Relaxed structures from a DFT study of the Σ25 (534)[11-2] symmetric tilt grain boundary in fcc Rh

They can include metastable forms and reference structures, such as a clean host or a free molecule. Learned potentials proposed many of the starting structures, and made any amorphous part.

One form of the boundary (Rh90), relaxed in r2SCAN:
90
Lattice="4.6548 0 0 1.5516 10.9714 0 0 0 24.6895" pbc="T T T"
Rh 3.867 7.363 0.192
Rh 1.544 6.039 0.468
Rh 3.876 4.709 0.739
Rh 1.577 3.408 1.017
Rh 3.898 2.1 1.215
Rh 1.538 0.756 1.513
Rh 5.452 10.427 1.87
Rh 3.071 9.175 2.215
Rh 5.396 7.853 2.305
Rh 3.147 6.428 2.543
Rh 0.714 5.052 2.876
Rh 0.775 2.489 3.399
Rh 3.069 3.918 3.448
Rh 3.082 1.284 3.455
Rh 1.53 6.77 4.457
Rh 3.878 7.975 4.512
Rh 1.517 9.403 4.464
Rh 3.818 10.537 5.035
Rh 4.699 0.942 5.369
Rh 2.293 2.367 5.606
Rh 4.622 3.689 5.696
Rh 2.349 4.941 6.042
Rh 4.641 6.242 6.399
Rh 2.346 7.586 6.696
Rh 4.68 8.893 6.895
Rh 2.324 10.194 7.173
Rh 3.095 0.554 7.443
Rh 0.764 1.878 7.719
Rh 3.11 3.185 7.978
Rh 0.778 4.495 8.225
Rh 3.097 5.811 8.523
Rh 5.432 7.128 8.784
Rh 3.118 8.454 9.083
Rh 5.433 9.774 9.324
Rh 1.555 0.122 9.581
Rh 3.875 1.421 9.876
Rh 1.552 2.743 10.128
Rh 3.883 4.065 10.38
Rh 1.548 5.364 10.675
Rh 3.877 6.683 10.932
Rh 1.537 8.003 11.174
Rh 3.877 9.329 11.472
Rh 1.557 10.646 11.733
Rh 2.325 0.991 12.031
Rh 4.648 2.301 12.278
Rh 2.339 3.608 12.537
Rh 4.663 4.932 12.813
Rh 2.331 6.263 13.084
Rh 4.63 7.564 13.361
Rh 2.309 8.871 13.56
Rh 4.668 10.215 13.857
Rh 0.754 0.545 14.214
Rh 3.136 1.797 14.56
Rh 0.81 3.118 14.65
Rh 3.059 4.544 14.887
Rh 0.837 5.92 15.221
Rh 5.431 8.482 15.744
Rh 3.138 7.054 15.792
Rh 3.125 9.687 15.799
Rh 4.689 1.568 16.809
Rh 4.676 4.201 16.802
Rh 2.328 2.997 16.857
Rh 2.389 0.434 17.38
Rh 1.508 10.029 17.714
Rh 1.584 7.282 18.041
Rh 3.913 8.604 17.951
Rh 3.857 6.03 18.387
Rh 1.565 4.73 18.744
Rh 3.86 3.385 19.041
Rh 1.526 2.078 19.239
Rh 3.882 0.777 19.517
Rh 3.111 10.418 19.788
Rh 5.443 9.094 20.064
Rh 3.096 7.787 20.323
Rh 5.428 6.476 20.57
Rh 3.109 5.16 20.868
Rh 0.774 3.844 21.128
Rh 3.089 2.517 21.427
Rh 0.773 1.198 21.669
Rh 4.652 10.85 21.926
Rh 2.331 9.551 22.221
Rh 4.655 8.229 22.473
Rh 2.324 6.906 22.725
Rh 4.658 5.607 23.02
Rh 2.33 4.288 23.277
Rh 4.669 2.968 23.518
Rh 2.329 1.642 23.817
Rh 4.649 0.326 24.078
Rh 3.882 9.981 24.376
Rh 1.558 8.67 24.623

One form of the boundary (Rh86), relaxed in r2SCAN:
86
Lattice="4.6548 0 0 1.5516 10.9714 0 0 0 23.6324" pbc="T T T"
Rh 1.174 4.986 0.1
Rh 3.516 3.695 0.35
Rh 1.174 2.359 0.607
Rh 3.497 1.025 0.882
Rh 2.731 10.656 1.207
Rh 5.064 9.35 1.49
Rh 2.72 8.041 1.774
Rh 5.036 6.727 2.042
Rh 2.735 5.426 2.328
Rh 5.064 4.133 2.532
Rh 2.749 2.811 2.678
Rh 0.381 1.45 2.973
Rh 2.731 0.122 3.359
Rh 1.931 9.894 3.72
Rh 4.315 8.448 3.888
Rh 1.888 7.083 4.169
Rh 4.253 3.213 4.828
Rh 1.926 4.569 4.793
Rh 4.24 5.943 4.843
Rh 1.924 1.987 4.88
Rh 2.721 8.642 5.881
Rh 5.014 9.946 5.936
Rh 1.087 0.17 6.307
Rh 3.557 1.573 6.717
Rh 1.105 3.023 6.988
Rh 3.431 4.318 7.063
Rh 1.127 5.663 7.167
Rh 3.491 6.879 7.553
Rh 5.795 8.189 7.885
Rh 3.507 9.505 8.19
Rh 5.817 10.811 8.473
Rh 1.916 1.177 8.747
Rh 4.242 2.506 9.059
Rh 1.936 3.833 9.28
Rh 4.261 5.132 9.475
Rh 1.917 6.431 9.724
Rh 4.252 7.745 10.033
Rh 1.944 9.057 10.315
Rh 4.272 10.391 10.599
Rh 0.376 0.742 10.895
Rh 2.696 2.067 11.169
Rh 5.036 3.383 11.43
Rh 2.72 4.69 11.685
Rh 5.032 5.985 11.916
Rh 2.69 7.276 12.166
Rh 5.032 8.613 12.423
Rh 2.709 9.946 12.698
Rh 3.475 0.316 13.023
Rh 1.142 1.621 13.306
Rh 3.486 2.93 13.59
Rh 1.17 4.245 13.858
Rh 3.472 5.545 14.144
Rh 1.143 6.838 14.348
Rh 3.457 8.16 14.494
Rh 5.825 9.521 14.789
Rh 3.475 10.849 15.175
Rh 4.276 1.078 15.536
Rh 1.892 2.523 15.704
Rh 4.319 3.888 15.985
Rh 4.281 6.403 16.609
Rh 1.954 7.758 16.644
Rh 1.966 5.028 16.659
Rh 4.282 8.985 16.697
Rh 3.485 2.33 17.698
Rh 1.193 1.026 17.753
Rh 5.119 10.802 18.124
Rh 2.65 9.399 18.533
Rh 5.101 7.949 18.804
Rh 2.776 6.654 18.88
Rh 5.079 5.309 18.983
Rh 2.715 4.092 19.37
Rh 0.411 2.783 19.701
Rh 2.7 1.467 20.006
Rh 0.389 0.161 20.289
Rh 4.29 9.794 20.563
Rh 1.965 8.466 20.875
Rh 4.27 7.138 21.097
Rh 1.945 5.84 21.292
Rh 4.29 4.54 21.54
Rh 1.955 3.227 21.85
Rh 4.262 1.915 22.131
Rh 1.934 0.581 22.415
Rh 5.831 10.23 22.711
Rh 3.511 8.904 22.985
Rh 1.171 7.588 23.246
Rh 3.487 6.281 23.502

One form of the boundary (Rh176), relaxed in r2SCAN:
176
Lattice="9.3096 0 0 -3.1032 10.9714 0 0 0 24.1883" pbc="T T T"
Rh 0 10.859 0.123
Rh 4.654 10.855 0.121
Rh 2.334 9.537 0.398
Rh -2.32 9.56 0.389
Rh 0 8.229 0.653
Rh 4.655 8.229 0.653
Rh 2.32 6.898 0.917
Rh 6.976 6.92 0.908
Rh 0 5.598 1.183
Rh 4.656 5.602 1.185
Rh 2.332 4.295 1.463
Rh 6.996 4.288 1.456
Rh 0.007 2.958 1.727
Rh 4.67 2.979 1.685
Rh 6.969 1.63 2.013
Rh 2.327 1.651 1.958
Rh -0.026 0.328 2.274
Rh 4.663 0.319 2.275
Rh -0.776 9.977 2.545
Rh 3.885 9.983 2.559
Rh 1.551 8.663 2.803
Rh 6.218 8.69 2.79
Rh -0.778 7.358 3.051
Rh 3.852 7.35 3.056
Rh 6.198 6.038 3.326
Rh 1.533 6.032 3.379
Rh -0.755 4.696 3.62
Rh 3.869 4.73 3.6
Rh 1.554 3.428 3.878
Rh 6.242 3.397 3.856
Rh 3.902 2.105 4.027
Rh 8.526 2.09 4.155
Rh 1.521 0.76 4.341
Rh 6.243 0.76 4.487
Rh 0.771 10.401 4.711
Rh 5.426 10.507 4.84
Rh -1.571 9.177 5.027
Rh 3.063 9.178 5.008
Rh 5.391 7.862 5.083
Rh 0.814 7.78 5.221
Rh -1.461 6.405 5.363
Rh 3.071 6.421 5.493
Rh 5.356 5.029 5.725
Rh 7.761 3.841 6.133
Rh 3.065 3.908 6.145
Rh 3.085 1.314 6.225
Rh 5.439 2.508 6.165
Rh 0.761 2.569 6.178
Rh 0.77 5.274 6.241
Rh 6.188 6.8 7.176
Rh -0.767 7.994 7.235
Rh 3.864 8.055 7.222
Rh 3.873 10.76 7.159
Rh 1.554 9.327 7.267
Rh 6.168 9.393 7.255
Rh -0.851 10.515 7.675
Rh -0.032 0.936 7.908
Rh 4.746 0.919 8.038
Rh 7.02 2.295 8.18
Rh 2.288 2.376 8.317
Rh -0.04 3.692 8.392
Rh 4.636 3.691 8.374
Rh 2.323 5.021 8.56
Rh 6.977 4.915 8.689
Rh 0.037 6.245 8.913
Rh 4.624 6.246 9.059
Rh 2.319 7.576 9.245
Rh 7.005 7.59 9.373
Rh 0.036 8.883 9.545
Rh 4.657 8.914 9.522
Rh -2.338 10.216 9.8
Rh 2.348 10.181 9.78
Rh 7.739 0.547 10.021
Rh 3.095 0.553 10.074
Rh 0.749 1.864 10.344
Rh 5.428 1.872 10.35
Rh 3.115 3.204 10.61
Rh 7.757 3.178 10.598
Rh 0.781 4.498 10.841
Rh 5.431 4.491 10.855
Rh -1.544 5.804 11.126
Rh 3.077 5.814 11.126
Rh 0.763 7.116 11.387
Rh 5.43 7.137 11.442
Rh 3.11 8.443 11.673
Rh -1.537 8.465 11.715
Rh 0.789 9.774 11.945
Rh 5.435 9.78 11.937
Rh 1.553 0.116 12.216
Rh 6.206 0.113 12.217
Rh 3.873 1.435 12.492
Rh 8.526 1.412 12.483
Rh 1.552 2.743 12.747
Rh 6.206 2.743 12.747
Rh -0.769 4.051 13.002
Rh 3.887 4.074 13.012
Rh 1.551 5.369 13.279
Rh 6.207 5.373 13.278
Rh -0.789 6.683 13.55
Rh 3.875 6.677 13.557
Rh 1.537 7.992 13.779
Rh 6.199 8.014 13.821
Rh -0.763 9.341 14.107
Rh 3.88 9.321 14.053
Rh 6.232 10.643 14.368
Rh 1.544 10.653 14.369
Rh 6.982 0.995 14.639
Rh 2.322 0.988 14.653
Rh -0.012 2.282 14.884
Rh 4.655 2.308 14.897
Rh 6.984 3.613 15.145
Rh 2.354 3.621 15.15
Rh 0.008 4.933 15.42
Rh 4.674 4.939 15.474
Rh 2.338 6.241 15.694
Rh 6.962 6.276 15.714
Rh -0.036 7.574 15.95
Rh 4.652 7.543 15.972
Rh 2.304 8.867 16.121
Rh -2.319 8.881 16.249
Rh 4.685 10.211 16.435
Rh -0.037 10.212 16.581
Rh 5.435 0.57 16.806
Rh 0.78 0.465 16.934
Rh 3.143 1.794 17.102
Rh 7.777 1.795 17.121
Rh 0.815 3.11 17.177
Rh 5.393 3.191 17.315
Rh 7.667 4.567 17.457
Rh 3.135 4.55 17.587
Rh 0.851 5.943 17.819
Rh -1.554 7.13 18.227
Rh 3.141 7.064 18.24
Rh 5.436 5.697 18.335
Rh 5.446 8.402 18.272
Rh 0.767 8.463 18.259
Rh 3.121 9.657 18.319
Rh 2.333 0.212 19.254
Rh 0.038 1.578 19.349
Rh 2.343 2.917 19.316
Rh 6.974 2.977 19.33
Rh 0.018 4.172 19.27
Rh 4.652 1.644 19.361
Rh 7.057 0.457 19.77
Rh 6.239 10.036 20.002
Rh 1.461 10.052 20.132
Rh -0.814 8.677 20.274
Rh 3.918 8.595 20.411
Rh 1.571 7.28 20.468
Rh 6.246 7.279 20.486
Rh 3.883 5.95 20.655
Rh -0.771 6.056 20.783
Rh 6.169 4.726 21.007
Rh 1.582 4.725 21.154
Rh 3.887 3.396 21.34
Rh -0.799 3.381 21.468
Rh 1.549 2.058 21.616
Rh 6.17 2.088 21.639
Rh 3.859 0.79 21.874
Rh 8.544 0.756 21.894
Rh -1.533 10.425 22.115
Rh 3.111 10.419 22.168
Rh 0.778 9.099 22.444
Rh 5.457 9.107 22.438
Rh -1.551 7.794 22.692
Rh 3.091 7.767 22.705
Rh 0.776 6.481 22.949
Rh 5.425 6.474 22.936
Rh 3.129 5.157 23.22
Rh 7.75 5.167 23.22
Rh 0.776 3.835 23.536
Rh 5.444 3.855 23.481
Rh 3.096 2.528 23.767
Rh 7.743 2.506 23.809
Rh 0.772 1.191 24.031
Rh 5.417 1.197 24.039

The cleaved cell (Rh90, net moment 6.3 μB), relaxed in r2SCAN:
90
Lattice="4.6548 0 0 1.5516 10.9714 0 0 0 37.6895" pbc="T T F"
Rh 1.56 6.782 6.891
Rh 3.886 8.037 7.128
Rh 1.562 9.345 7.373
Rh 3.882 10.656 7.638
Rh 4.658 0.978 7.9
Rh 2.329 2.287 8.16
Rh 4.646 3.606 8.41
Rh 2.319 4.925 8.626
Rh 4.636 6.217 8.874
Rh 2.335 7.566 9.207
Rh 4.661 8.893 9.483
Rh 2.332 10.214 9.75
Rh 3.109 0.571 10.013
Rh 0.768 1.885 10.275
Rh 3.094 3.201 10.527
Rh 0.776 4.516 10.787
Rh 3.107 5.828 11.053
Rh 5.431 7.134 11.318
Rh 3.104 8.46 11.61
Rh 5.433 9.779 11.864
Rh 1.561 0.127 12.13
Rh 3.88 1.424 12.426
Rh 1.55 2.741 12.676
Rh 3.881 4.059 12.925
Rh 1.548 5.363 13.207
Rh 3.871 6.683 13.468
Rh 1.531 7.997 13.724
Rh 3.878 9.326 14.016
Rh 1.557 10.646 14.284
Rh 2.323 0.994 14.585
Rh 4.643 2.304 14.834
Rh 2.333 3.611 15.081
Rh 4.66 4.935 15.357
Rh 2.328 6.263 15.63
Rh 4.62 7.566 15.905
Rh 2.3 8.872 16.102
Rh 4.659 10.218 16.399
Rh 0.744 0.552 16.762
Rh 3.129 1.794 17.116
Rh 0.805 3.124 17.198
Rh 3.054 4.547 17.432
Rh 5.491 5.928 17.771
Rh 3.136 7.059 18.324
Rh 5.421 8.492 18.289
Rh 3.116 9.693 18.343
Rh 4.667 4.207 19.347
Rh 4.688 1.574 19.366
Rh 2.318 3.006 19.401
Rh 2.388 0.443 19.918
Rh 1.503 10.033 20.257
Rh 3.908 8.609 20.491
Rh 1.577 7.28 20.574
Rh 3.847 6.038 20.928
Rh 1.556 4.732 21.291
Rh 3.852 3.387 21.587
Rh 1.517 2.08 21.784
Rh 3.879 0.777 22.06
Rh 3.109 10.421 22.332
Rh 5.437 9.097 22.608
Rh 3.091 7.79 22.856
Rh 5.427 6.48 23.105
Rh 3.109 5.16 23.406
Rh 0.775 3.84 23.673
Rh 3.083 2.511 23.966
Rh 0.767 1.197 24.222
Rh 4.651 10.849 24.482
Rh 2.329 9.545 24.765
Rh 4.654 8.226 25.013
Rh 2.329 6.91 25.263
Rh 4.664 5.612 25.56
Rh 2.33 4.293 25.825
Rh 4.656 2.974 26.08
Rh 2.328 1.649 26.371
Rh 4.659 0.342 26.637
Rh 3.879 10.001 26.902
Rh 1.542 8.686 27.162
Rh 3.871 7.371 27.415
Rh 1.557 6.057 27.677
Rh 3.883 4.728 27.939
Rh 1.558 3.407 28.206
Rh 3.886 2.081 28.482
Rh 1.533 0.731 28.816
Rh 5.423 10.411 29.064
Rh 3.094 9.092 29.279
Rh 5.432 7.773 29.529
Rh 3.106 6.464 29.789
Rh 0.779 5.17 30.051
Rh 3.113 3.859 30.316
Rh 0.783 2.551 30.562
Rh 3.112 1.297 30.799
